Relaxed structures from a DFT study of Co at the Σ5 (310)[001] symmetric tilt grain boundary in fcc Rh

They can include metastable forms and reference structures, such as a clean host or a free molecule. Learned potentials proposed many of the starting structures, and made any amorphous part.

A periodic cell (CoRh151, net moment 3.6 μB), relaxed in r2SCAN with the first 24 atoms held:
152
Lattice="7.6012 6.0093 0 -7.6012 6.0093 0 0 0 23.541" pbc="T T T"
Rh -1.9 2.79 0.584
Rh 1.9 2.79 0.584
Rh -1.9 8.799 0.584
Rh 1.9 8.799 0.584
Rh 0 0.885 0.99
Rh -3.801 6.894 0.99
Rh 0 6.894 0.99
Rh 3.801 6.894 0.99
Rh -5.701 5.105 1.767
Rh -1.9 5.105 1.767
Rh 1.9 5.105 1.767
Rh 5.701 5.105 1.767
Rh -1.9 2.1 21.774
Rh 1.9 2.1 21.774
Rh -1.9 8.109 21.774
Rh 1.9 8.109 21.774
Rh -3.8 3.89 22.551
Rh 0 3.889 22.551
Rh 3.8 3.89 22.551
Rh 0 9.899 22.551
Rh -5.701 5.795 22.957
Rh -1.9 5.795 22.957
Rh 1.9 5.794 22.957
Rh 5.701 5.795 22.957
Rh -3.8 3.295 2.27
Rh 0 3.295 2.27
Rh 3.801 3.296 2.268
Rh 0 9.305 2.269
Rh -5.699 7.509 2.856
Rh -1.899 7.509 2.855
Rh 1.902 7.508 2.855
Rh 5.702 7.508 2.863
Rh -3.801 5.691 3.485
Rh -0.001 5.691 3.486
Rh 3.801 5.692 3.486
Rh -0.002 11.701 3.486
Rh -1.901 3.886 4.115
Rh 1.901 3.887 4.112
Rh -1.901 9.895 4.115
Rh 1.899 9.896 4.112
Rh 0.002 2.088 4.695
Rh -3.8 8.099 4.691
Rh 0 8.099 4.691
Rh 3.799 8.098 4.695
Rh -5.702 6.303 5.268
Rh -1.901 6.309 5.268
Rh 1.9 6.303 5.268
Rh 5.7 6.304 5.271
Rh -3.801 4.496 5.889
Rh -0.002 4.496 5.888
Rh 3.799 4.493 5.894
Rh -0.002 10.502 5.895
Rh -1.903 2.684 6.518
Rh 1.892 2.682 6.504
Rh -1.903 8.696 6.519
Rh 1.904 8.691 6.504
Rh -0.003 0.888 7.095
Rh -3.804 6.905 7.088
Rh -0.004 6.905 7.088
Rh 3.796 6.897 7.096
Rh -5.703 5.103 7.665
Rh -1.903 5.108 7.665
Rh 1.896 5.103 7.665
Rh 5.698 5.094 7.677
Rh -3.803 3.295 8.294
Rh -0.003 3.295 8.294
Rh 3.805 3.297 8.317
Rh -0.011 9.308 8.318
Rh -5.698 7.5 8.923
Rh -1.905 7.509 8.932
Rh 1.888 7.5 8.923
Rh 5.697 7.472 8.937
Rh -3.805 5.701 9.503
Rh -0.003 5.701 9.504
Rh 3.796 5.683 9.505
Rh -0.002 11.693 9.506
Co -1.905 9.881 9.924
Rh -1.904 3.885 9.997
Rh 1.894 3.89 10.005
Rh 1.9 9.899 10.006
Rh -0.017 2.077 10.805
Rh -3.791 8.115 10.799
Rh -0.013 8.112 10.798
Rh 3.815 8.086 10.805
Rh 5.697 6.098 11.172
Rh -5.7 6.214 11.186
Rh -1.904 6.205 11.179
Rh 1.894 6.214 11.186
Rh -1.903 9.319 12.262
Rh -1.904 3.243 12.352
Rh 1.89 3.231 12.355
Rh 1.903 9.24 12.355
Rh -3.808 5.138 12.759
Rh -0.005 5.138 12.759
Rh 3.768 5.142 12.765
Rh 0.02 11.15 12.765
Rh -5.702 6.929 13.534
Rh 1.892 6.929 13.534
Rh 5.697 6.928 13.507
Rh -1.905 6.952 13.509
Rh -0.008 2.724 14.033
Rh -3.789 8.741 14.006
Rh -0.018 8.742 14.007
Rh 3.801 8.733 14.033
Rh -5.702 4.519 14.622
Rh -1.904 4.528 14.619
Rh 1.892 4.52 14.622
Rh 5.697 4.522 14.605
Rh -0.005 0.325 15.243
Rh -3.796 6.341 15.24
Rh -0.01 6.341 15.241
Rh 3.8 6.334 15.243
Rh -1.902 2.129 15.87
Rh 1.905 2.132 15.871
Rh -1.902 8.141 15.868
Rh 1.894 8.14 15.871
Rh 3.801 3.924 16.445
Rh -0.004 9.933 16.446
Rh -3.801 3.923 16.452
Rh -0.003 3.924 16.452
Rh -5.702 5.714 17.026
Rh -1.904 5.715 17.028
Rh 1.895 5.714 17.026
Rh 5.698 5.714 17.024
Rh 0 1.512 17.647
Rh -3.802 7.522 17.649
Rh -0.004 7.523 17.649
Rh 3.796 7.522 17.647
Rh -1.901 3.319 18.274
Rh 1.9 3.32 18.273
Rh -1.901 9.33 18.272
Rh 1.898 9.33 18.273
Rh 3.797 5.11 18.849
Rh -0.002 11.12 18.849
Rh -3.804 5.11 18.851
Rh -0.002 5.11 18.851
Rh -5.704 6.905 19.426
Rh -1.904 6.905 19.427
Rh 1.896 6.904 19.426
Rh 5.697 6.904 19.423
Rh -0.001 2.698 20.056
Rh -3.802 8.708 20.056
Rh -0.002 8.708 20.056
Rh 3.798 8.707 20.056
Rh -5.701 4.512 20.685
Rh -1.9 4.512 20.685
Rh 1.9 4.512 20.685
Rh 5.701 4.512 20.684
Rh -0.001 0.296 21.269
Rh -3.801 6.307 21.271
Rh 0 6.306 21.271
Rh 3.8 6.306 21.27

A periodic cell (CoRh151, net moment 3.7 μB), relaxed in r2SCAN with the first 24 atoms held:
152
Lattice="7.6012 6.0093 0 -7.6012 6.0093 0 0 0 23.541" pbc="T T T"
Rh -1.9 2.79 0.584
Rh 1.9 2.79 0.584
Rh -1.9 8.799 0.584
Rh 1.9 8.799 0.584
Rh 0 0.885 0.99
Rh -3.801 6.894 0.99
Rh 0 6.894 0.99
Rh 3.801 6.894 0.99
Rh -5.701 5.105 1.767
Rh -1.9 5.105 1.767
Rh 1.9 5.105 1.767
Rh 5.701 5.105 1.767
Rh -1.9 2.1 21.774
Rh 1.9 2.1 21.774
Rh -1.9 8.109 21.774
Rh 1.9 8.109 21.774
Rh -3.8 3.89 22.551
Rh 0 3.889 22.551
Rh 3.8 3.89 22.551
Rh 0 9.899 22.551
Rh -5.701 5.795 22.957
Rh -1.9 5.795 22.957
Rh 1.9 5.794 22.957
Rh 5.701 5.795 22.957
Rh -3.801 3.299 2.268
Rh 0 3.3 2.268
Rh 3.801 3.302 2.267
Rh 0 9.311 2.267
Rh -1.899 1.505 2.855
Rh 1.903 1.505 2.853
Rh -1.899 7.514 2.856
Rh 1.9 7.514 2.853
Rh -3.802 5.699 3.485
Rh 0 5.699 3.485
Rh 3.798 5.7 3.484
Rh 0.001 11.71 3.484
Rh -1.901 3.896 4.114
Rh 1.901 3.893 4.113
Rh -1.901 9.907 4.113
Rh 1.898 9.902 4.113
Rh 0 2.1 4.688
Rh -3.8 8.109 4.691
Rh 0 8.108 4.691
Rh 3.801 8.109 4.687
Rh -5.705 6.317 5.259
Rh -1.901 6.32 5.267
Rh 1.904 6.317 5.26
Rh 5.7 6.319 5.269
Rh -3.801 4.511 5.889
Rh -0.003 4.511 5.889
Rh 3.798 4.507 5.89
Rh -0.001 10.517 5.89
Rh -1.903 2.702 6.513
Rh 1.897 2.703 6.51
Rh -1.903 8.699 6.516
Rh 1.898 8.712 6.51
Rh -0.002 0.908 7.087
Rh -3.795 6.923 7.098
Rh -0.012 6.923 7.098
Rh 3.796 6.917 7.088
Rh -5.696 5.127 7.66
Rh -1.904 5.146 7.673
Rh 1.89 5.127 7.66
Rh 5.698 5.116 7.665
Rh -3.801 3.326 8.292
Rh -0.005 3.326 8.292
Rh 3.809 3.3 8.293
Rh -0.014 9.309 8.292
Rh -1.904 1.506 8.924
Rh 1.893 1.506 8.915
Co -1.904 7.516 8.888
Rh 1.9 7.515 8.915
Rh -3.787 5.746 9.5
Rh -0.019 5.746 9.499
Rh 3.796 5.711 9.502
Rh 0 11.721 9.502
Rh -1.903 3.93 10.01
Rh 1.897 3.916 10.006
Rh -1.903 9.887 9.986
Rh 1.898 9.925 10.005
Rh -3.796 8.138 10.746
Rh -0.009 8.139 10.746
Rh -0.008 2.118 10.782
Rh 3.805 8.126 10.781
Rh -5.702 6.233 11.184
Rh 1.896 6.234 11.184
Rh 5.698 6.203 11.182
Rh -1.903 6.281 11.156
Rh -1.904 9.214 12.347
Rh -1.904 3.21 12.353
Rh 1.9 3.206 12.351
Rh 1.893 9.214 12.351
Rh -3.807 5.111 12.739
Rh -0.007 5.112 12.739
Rh 3.791 5.11 12.752
Rh -0.004 11.12 12.753
Rh -5.705 6.903 13.539
Rh -1.905 6.897 13.532
Rh 1.894 6.903 13.539
Rh 5.696 6.903 13.531
Rh -0.004 2.7 14.034
Rh -3.804 8.709 14.037
Rh -0.004 8.709 14.038
Rh 3.797 8.709 14.034
Rh -1.905 4.496 14.617
Rh 1.894 4.496 14.618
Rh -1.905 10.505 14.616
Rh 1.897 10.505 14.618
Rh -0.004 0.303 15.249
Rh -3.802 6.31 15.247
Rh -0.005 6.31 15.247
Rh 3.798 6.312 15.249
Rh -1.902 2.108 15.878
Rh 1.899 2.108 15.878
Rh -1.902 8.117 15.877
Rh 1.899 8.117 15.879
Rh -3.802 3.904 16.453
Rh -0.002 3.904 16.454
Rh 3.798 3.905 16.452
Rh -0.002 9.914 16.452
Rh -5.704 5.695 17.03
Rh -1.904 5.695 17.03
Rh 1.897 5.696 17.03
Rh 5.697 5.695 17.03
Rh -0.003 1.496 17.654
Rh -3.803 7.505 17.653
Rh -0.002 7.506 17.653
Rh 3.798 7.506 17.654
Rh -1.902 3.307 18.277
Rh 1.899 3.306 18.276
Rh -1.902 9.315 18.274
Rh 1.899 9.316 18.276
Rh -3.804 5.098 18.853
Rh -0.003 5.098 18.853
Rh 3.798 5.098 18.853
Rh -0.003 11.107 18.853
Rh -5.705 6.894 19.429
Rh -1.904 6.894 19.429
Rh 1.897 6.894 19.429
Rh 5.697 6.894 19.429
Rh -0.002 2.69 20.058
Rh -3.803 8.699 20.057
Rh -0.002 8.699 20.057
Rh 3.799 8.7 20.058
Rh -5.701 4.506 20.687
Rh -1.901 4.506 20.687
Rh 1.9 4.506 20.687
Rh 5.701 4.506 20.686
Rh -0.001 0.293 21.272
Rh -3.801 6.302 21.272
Rh -0.001 6.302 21.272
Rh 3.8 6.302 21.273

A periodic cell (CoRh151, net moment 4.1 μB), relaxed in r2SCAN with the first 24 atoms held:
152
Lattice="7.6012 6.0093 0 -7.6012 6.0093 0 0 0 23.541" pbc="T T T"
Rh -1.9 2.79 0.584
Rh 1.9 2.79 0.584
Rh -1.9 8.799 0.584
Rh 1.9 8.799 0.584
Rh 0 0.885 0.99
Rh -3.801 6.894 0.99
Rh 0 6.894 0.99
Rh 3.801 6.894 0.99
Rh -5.701 5.105 1.767
Rh -1.9 5.105 1.767
Rh 1.9 5.105 1.767
Rh 5.701 5.105 1.767
Rh -1.9 2.1 21.774
Rh 1.9 2.1 21.774
Rh -1.9 8.109 21.774
Rh 1.9 8.109 21.774
Rh -3.8 3.89 22.551
Rh 0 3.889 22.551
Rh 3.8 3.89 22.551
Rh 0 9.899 22.551
Rh -5.701 5.795 22.957
Rh -1.9 5.795 22.957
Rh 1.9 5.794 22.957
Rh 5.701 5.795 22.957
Rh -3.801 3.297 2.268
Rh 0.001 3.3 2.265
Rh 3.801 3.297 2.269
Rh -0.001 9.309 2.265
Rh -1.892 1.505 2.858
Rh -5.7 7.511 2.856
Rh -1.899 7.511 2.856
Rh 1.895 7.514 2.858
Rh -3.801 5.694 3.485
Rh 0.001 5.694 3.485
Rh 3.8 5.702 3.477
Rh -0.002 11.703 3.485
Rh -1.9 3.891 4.112
Rh 1.901 3.891 4.115
Rh -1.903 9.9 4.115
Rh 1.899 9.9 4.111
Rh 0.001 2.094 4.687
Rh -3.8 8.103 4.692
Rh 0 8.104 4.686
Rh 3.801 8.104 4.69
Rh -5.7 6.313 5.267
Rh -1.903 6.313 5.267
Rh 1.9 6.31 5.264
Rh 5.699 6.31 5.264
Rh -3.802 4.499 5.887
Rh 0 4.504 5.888
Rh 3.799 4.489 5.897
Rh -0.004 10.513 5.888
Rh -1.901 2.689 6.509
Rh 1.909 2.694 6.515
Rh -1.913 8.703 6.516
Rh 1.895 8.699 6.509
Rh -0.001 0.899 7.085
Rh -3.805 6.929 7.095
Rh -0.005 6.908 7.085
Rh 3.797 6.902 7.085
Rh -5.705 5.115 7.659
Rh -1.902 5.116 7.66
Rh 1.92 5.096 7.66
Rh 5.676 5.096 7.66
Rh -3.803 3.307 8.289
Rh 0.005 3.307 8.287
Co 3.797 3.298 8.333
Rh -0.009 9.316 8.286
Rh -5.689 7.518 8.913
Rh -1.921 7.518 8.912
Rh 1.897 7.498 8.918
Rh 5.698 7.498 8.918
Rh -3.804 5.712 9.501
Rh 0.002 5.708 9.502
Rh 3.798 5.69 9.489
Rh -0.008 11.717 9.502
Rh -1.9 3.9 9.997
Rh 1.908 3.895 9.984
Rh -1.915 9.903 9.983
Rh 1.894 9.909 9.997
Rh -0.003 2.107 10.787
Rh -3.803 8.125 10.761
Rh -0.001 8.117 10.784
Rh 3.799 8.124 10.796
Rh -5.709 6.216 11.182
Rh -1.899 6.216 11.183
Rh 1.904 6.21 11.181
Rh 5.691 6.209 11.181
Rh 1.901 3.223 12.345
Rh -1.908 9.232 12.345
Rh -1.904 3.225 12.352
Rh 1.896 9.235 12.352
Rh -3.807 5.126 12.754
Rh -0.004 5.124 12.757
Rh 3.794 5.125 12.76
Rh -0.009 11.133 12.756
Rh -5.705 6.916 13.53
Rh -1.907 6.916 13.531
Rh 1.896 6.916 13.531
Rh 5.695 6.917 13.531
Rh -0.002 2.712 14.03
Rh -3.805 8.721 14.034
Rh -0.006 8.721 14.031
Rh 3.797 8.723 14.034
Rh -1.904 4.509 14.621
Rh 1.896 4.508 14.619
Rh 5.696 4.508 14.619
Rh 1.894 10.518 14.62
Rh -0.003 0.314 15.247
Rh -3.804 6.322 15.248
Rh -0.003 6.323 15.248
Rh 3.798 6.322 15.249
Rh -1.901 2.118 15.876
Rh 1.899 2.118 15.877
Rh -1.902 8.127 15.877
Rh 1.898 8.128 15.877
Rh -3.803 3.913 16.453
Rh -0.002 3.913 16.453
Rh 3.798 3.913 16.454
Rh -0.002 9.922 16.453
Rh -5.705 5.704 17.03
Rh -1.904 5.704 17.03
Rh 1.897 5.704 17.03
Rh 5.698 5.704 17.03
Rh -0.002 1.504 17.653
Rh -3.803 7.513 17.653
Rh -0.003 7.513 17.653
Rh 3.798 7.513 17.652
Rh -1.902 3.313 18.276
Rh 1.899 3.312 18.276
Rh -1.901 9.322 18.276
Rh 1.899 9.322 18.276
Rh -3.803 5.103 18.853
Rh -0.003 5.104 18.853
Rh 3.798 5.103 18.853
Rh -0.003 11.113 18.853
Rh -5.704 6.899 19.428
Rh -1.904 6.899 19.429
Rh 1.897 6.898 19.428
Rh 5.697 6.899 19.428
Rh -0.002 2.694 20.057
Rh -3.802 8.703 20.058
Rh -0.002 8.703 20.057
Rh 3.799 8.703 20.057
Rh -5.701 4.508 20.687
Rh -1.901 4.508 20.687
Rh 1.9 4.508 20.686
Rh 5.701 4.509 20.686
Rh -0.001 0.294 21.272
Rh -3.801 6.304 21.273
Rh 0 6.304 21.272
Rh 3.8 6.304 21.271

A periodic cell (CoRh151, net moment 3.6 μB), relaxed in r2SCAN with the first 24 atoms held:
152
Lattice="7.6012 6.0093 0 -7.6012 6.0093 0 0 0 23.541" pbc="T T T"
Rh -1.9 2.79 0.584
Rh 1.9 2.79 0.584
Rh -1.9 8.799 0.584
Rh 1.9 8.799 0.584
Rh 0 0.885 0.99
Rh -3.801 6.894 0.99
Rh 0 6.894 0.99
Rh 3.801 6.894 0.99
Rh -5.701 5.105 1.767
Rh -1.9 5.105 1.767
Rh 1.9 5.105 1.767
Rh 5.701 5.105 1.767
Rh -1.9 2.1 21.774
Rh 1.9 2.1 21.774
Rh -1.9 8.109 21.774
Rh 1.9 8.109 21.774
Rh -3.8 3.89 22.551
Rh 0 3.889 22.551
Rh 3.8 3.89 22.551
Rh 0 9.899 22.551
Rh -5.701 5.795 22.957
Rh -1.9 5.795 22.957
Rh 1.9 5.794 22.957
Rh 5.701 5.795 22.957
Rh -3.801 3.298 2.269
Rh 0 3.298 2.269
Rh 3.8 3.295 2.272
Rh 0.001 9.304 2.272
Rh -1.899 1.502 2.856
Rh -5.7 7.511 2.856
Rh -1.899 7.512 2.858
Rh 1.902 7.511 2.856
Rh -3.8 5.695 3.486
Rh -0.002 5.695 3.487
Rh 3.8 5.694 3.487
Rh -0.001 11.703 3.486
Rh -1.901 3.891 4.115
Rh 1.898 3.89 4.115
Rh -1.901 9.899 4.122
Rh 1.902 9.899 4.115
Rh 0 2.094 4.691
Rh -3.802 8.102 4.693
Rh 0.001 8.102 4.694
Rh 3.8 8.103 4.691
Rh -5.7 6.313 5.267
Rh -1.901 6.311 5.271
Rh 1.897 6.312 5.267
Rh 5.7 6.313 5.267
Rh -3.802 4.502 5.895
Rh -0.002 4.502 5.896
Rh 3.792 4.502 5.894
Rh 0.004 10.512 5.894
Rh -1.903 2.693 6.514
Rh 1.899 2.687 6.518
Rh -1.903 8.703 6.509
Rh 1.896 8.696 6.518
Rh -0.001 0.902 7.089
Rh -3.8 6.905 7.104
Rh -0.008 6.905 7.105
Rh 3.794 6.911 7.089
Rh -5.703 5.111 7.665
Rh -1.903 5.112 7.679
Rh 1.896 5.111 7.666
Rh 5.697 5.113 7.665
Rh -3.8 3.311 8.303
Rh -0.006 3.312 8.303
Rh 3.8 3.3 8.298
Rh -0.006 9.31 8.298
Rh -5.698 7.501 8.93
Rh -1.905 7.486 8.943
Rh 1.888 7.501 8.93
Rh 5.696 7.498 8.92
Rh 3.8 5.703 9.5
Rh -0.007 11.713 9.5
Rh -3.786 5.695 9.557
Rh -0.024 5.695 9.561
Rh -1.905 3.915 10.017
Rh 1.907 3.894 10.008
Rh -1.904 9.902 10.004
Rh 1.886 9.903 10.007
Rh -0.001 2.103 10.792
Rh -3.776 8.077 10.835
Rh -0.03 8.078 10.836
Rh 3.796 8.113 10.792
Rh -5.721 6.216 11.184
Co -1.906 6.223 11.181
Rh 1.914 6.216 11.184
Rh 5.697 6.213 11.187
Rh -1.904 3.219 12.353
Rh 1.895 3.227 12.351
Rh 1.9 9.238 12.351
Rh -1.904 9.261 12.356
Rh -3.789 5.142 12.687
Rh -0.022 5.139 12.686
Rh 3.791 5.134 12.764
Rh -0.003 11.144 12.764
Rh -5.706 6.924 13.531
Rh -1.904 6.917 13.468
Rh 1.897 6.924 13.53
Rh 5.697 6.917 13.535
Rh -0.005 2.715 14.03
Rh -3.805 8.73 14.026
Rh -0.002 8.731 14.026
Rh 3.798 8.725 14.03
Rh -5.693 4.516 14.612
Rh -1.905 4.519 14.599
Rh 1.884 4.516 14.612
Rh 5.697 4.514 14.628
Rh 0 0.319 15.249
Rh -3.793 6.326 15.224
Rh -0.012 6.326 15.223
Rh 3.796 6.328 15.249
Rh -1.901 2.125 15.875
Rh 1.902 2.122 15.872
Rh -1.901 8.129 15.862
Rh 1.897 8.131 15.872
Rh -3.8 3.918 16.446
Rh -0.004 3.919 16.446
Rh 3.793 3.918 16.445
Rh 0.004 9.928 16.445
Rh -5.699 5.708 17.025
Rh -1.903 5.709 17.017
Rh 1.893 5.708 17.025
Rh 5.698 5.709 17.03
Rh -3.801 7.515 17.645
Rh -0.003 7.515 17.645
Rh 3.797 7.517 17.65
Rh -0.001 1.508 17.65
Rh -1.902 3.316 18.273
Rh 1.897 3.315 18.272
Rh -1.901 9.323 18.262
Rh 1.901 9.325 18.272
Rh -3.801 5.106 18.849
Rh -0.004 5.106 18.849
Rh 3.796 5.106 18.848
Rh -0.001 11.116 18.848
Rh -5.703 6.901 19.426
Rh -1.904 6.901 19.423
Rh 1.896 6.901 19.426
Rh 5.697 6.901 19.427
Rh -0.002 2.696 20.057
Rh -3.802 8.704 20.053
Rh -0.002 8.704 20.053
Rh 3.799 8.705 20.057
Rh -5.701 4.51 20.685
Rh -1.9 4.51 20.685
Rh 1.899 4.51 20.684
Rh 5.701 4.508 20.679
Rh -0.001 0.295 21.27
Rh -3.801 6.305 21.271
Rh 0 6.305 21.27
Rh 3.8 6.303 21.27

A periodic cell (CoRh151, net moment 3.9 μB), relaxed in r2SCAN with the first 24 atoms held:
152
Lattice="7.6012 6.0093 0 -7.6012 6.0093 0 0 0 23.541" pbc="T T T"
Rh -1.9 2.79 0.584
Rh 1.9 2.79 0.584
Rh -1.9 8.799 0.584
Rh 1.9 8.799 0.584
Rh 0 0.885 0.99
Rh -3.801 6.894 0.99
Rh 0 6.894 0.99
Rh 3.801 6.894 0.99
Rh -5.701 5.105 1.767
Rh -1.9 5.105 1.767
Rh 1.9 5.105 1.767
Rh 5.701 5.105 1.767
Rh -1.9 2.1 21.774
Rh 1.9 2.1 21.774
Rh -1.9 8.109 21.774
Rh 1.9 8.109 21.774
Rh -3.8 3.89 22.551
Rh 0 3.889 22.551
Rh 3.8 3.89 22.551
Rh 0 9.899 22.551
Rh -5.701 5.795 22.957
Rh -1.9 5.795 22.957
Rh 1.9 5.794 22.957
Rh 5.701 5.795 22.957
Rh -3.801 3.299 2.272
Rh 0 3.299 2.268
Rh 3.8 3.299 2.268
Rh 0 9.308 2.268
Rh -1.898 1.505 2.854
Rh 1.9 1.504 2.854
Rh -1.898 7.513 2.854
Rh 1.9 7.514 2.854
Rh -3.802 5.698 3.483
Rh 0.001 5.699 3.483
Rh 3.8 5.698 3.485
Rh -0.003 11.708 3.484
Rh -1.895 3.898 4.116
Rh 1.9 3.893 4.113
Rh -1.901 9.903 4.113
Rh 1.894 9.907 4.116
Rh -0.002 2.097 4.691
Rh -3.8 8.105 4.688
Rh 0.002 8.107 4.691
Rh 3.8 8.117 4.673
Rh -5.705 6.316 5.264
Rh -1.899 6.316 5.264
Rh 1.903 6.318 5.268
Rh 5.696 6.318 5.269
Rh -3.802 4.51 5.89
Rh 0.004 4.508 5.891
Rh 3.799 4.504 5.891
Rh -0.008 10.517 5.891
Rh -1.905 2.696 6.511
Rh 1.9 2.696 6.51
Rh -1.905 8.705 6.51
Rh 1.899 8.705 6.511
Rh -0.007 0.907 7.089
Rh -3.804 6.907 7.083
Rh 0 6.917 7.089
Rh 3.797 6.911 7.098
Rh -5.71 5.116 7.663
Rh -1.898 5.117 7.663
Rh 1.915 5.121 7.67
Rh 5.679 5.121 7.671
Rh -3.804 3.314 8.292
Rh 0.003 3.313 8.292
Rh 3.797 3.316 8.298
Rh -0.01 9.323 8.293
Rh 1.893 1.501 8.918
Rh -1.903 7.51 8.919
Rh 1.922 7.499 8.92
Rh 5.67 7.499 8.92
Rh -3.804 5.713 9.502
Rh 0.009 5.715 9.51
Co 3.796 5.724 9.506
Rh -0.016 11.724 9.51
Rh -1.898 3.906 10.004
Rh 1.913 3.92 10.004
Rh -1.921 9.93 10.005
Rh 1.891 9.915 10.005
Rh -0.009 2.114 10.779
Rh -3.803 8.13 10.776
Rh 0.004 8.123 10.779
Rh 3.797 8.131 10.784
Rh -5.706 6.225 11.184
Rh -1.902 6.225 11.184
Rh 1.932 6.22 11.169
Rh 5.662 6.22 11.169
Rh -1.9 3.213 12.354
Rh 1.897 3.211 12.355
Rh -1.904 9.221 12.355
Rh 1.894 9.222 12.354
Rh 0.001 5.118 12.743
Rh -0.013 11.127 12.743
Rh -3.807 5.118 12.752
Rh 3.794 5.108 12.759
Rh -5.706 6.906 13.536
Rh -1.905 6.906 13.537
Rh 1.9 6.903 13.531
Rh 5.692 6.903 13.531
Rh -0.003 2.703 14.035
Rh -3.804 8.712 14.039
Rh -0.004 8.713 14.034
Rh 3.797 8.713 14.03
Rh -1.903 4.501 14.619
Rh 1.894 4.499 14.622
Rh -1.903 10.508 14.623
Rh 1.894 10.51 14.619
Rh -0.005 0.306 15.247
Rh 0 6.315 15.247
Rh 3.798 6.314 15.249
Rh -3.803 6.314 15.251
Rh -1.901 2.111 15.877
Rh 1.899 2.11 15.88
Rh -1.9 8.119 15.88
Rh 1.899 8.121 15.877
Rh -3.802 3.906 16.452
Rh -0.003 3.907 16.454
Rh 3.799 3.907 16.455
Rh -0.001 9.916 16.454
Rh -5.705 5.698 17.031
Rh -1.903 5.698 17.031
Rh 1.897 5.698 17.031
Rh 5.698 5.698 17.031
Rh -0.003 1.498 17.654
Rh -3.803 7.508 17.654
Rh -0.002 7.507 17.654
Rh 3.798 7.507 17.653
Rh -1.903 3.308 18.275
Rh 1.899 3.308 18.277
Rh -1.901 9.318 18.277
Rh 1.9 9.317 18.275
Rh -3.803 5.099 18.853
Rh -0.003 5.1 18.853
Rh 3.798 5.099 18.854
Rh -0.002 11.109 18.853
Rh -5.704 6.896 19.429
Rh -1.904 6.896 19.429
Rh 1.897 6.895 19.429
Rh 5.697 6.895 19.429
Rh -0.002 2.691 20.058
Rh -3.802 8.7 20.058
Rh -0.001 8.7 20.058
Rh 3.799 8.7 20.058
Rh -5.701 4.507 20.687
Rh -1.901 4.506 20.687
Rh 1.9 4.507 20.687
Rh 5.701 4.507 20.687
Rh 0 0.293 21.272
Rh -3.801 6.302 21.272
Rh -0.001 6.303 21.272
Rh 3.8 6.303 21.273
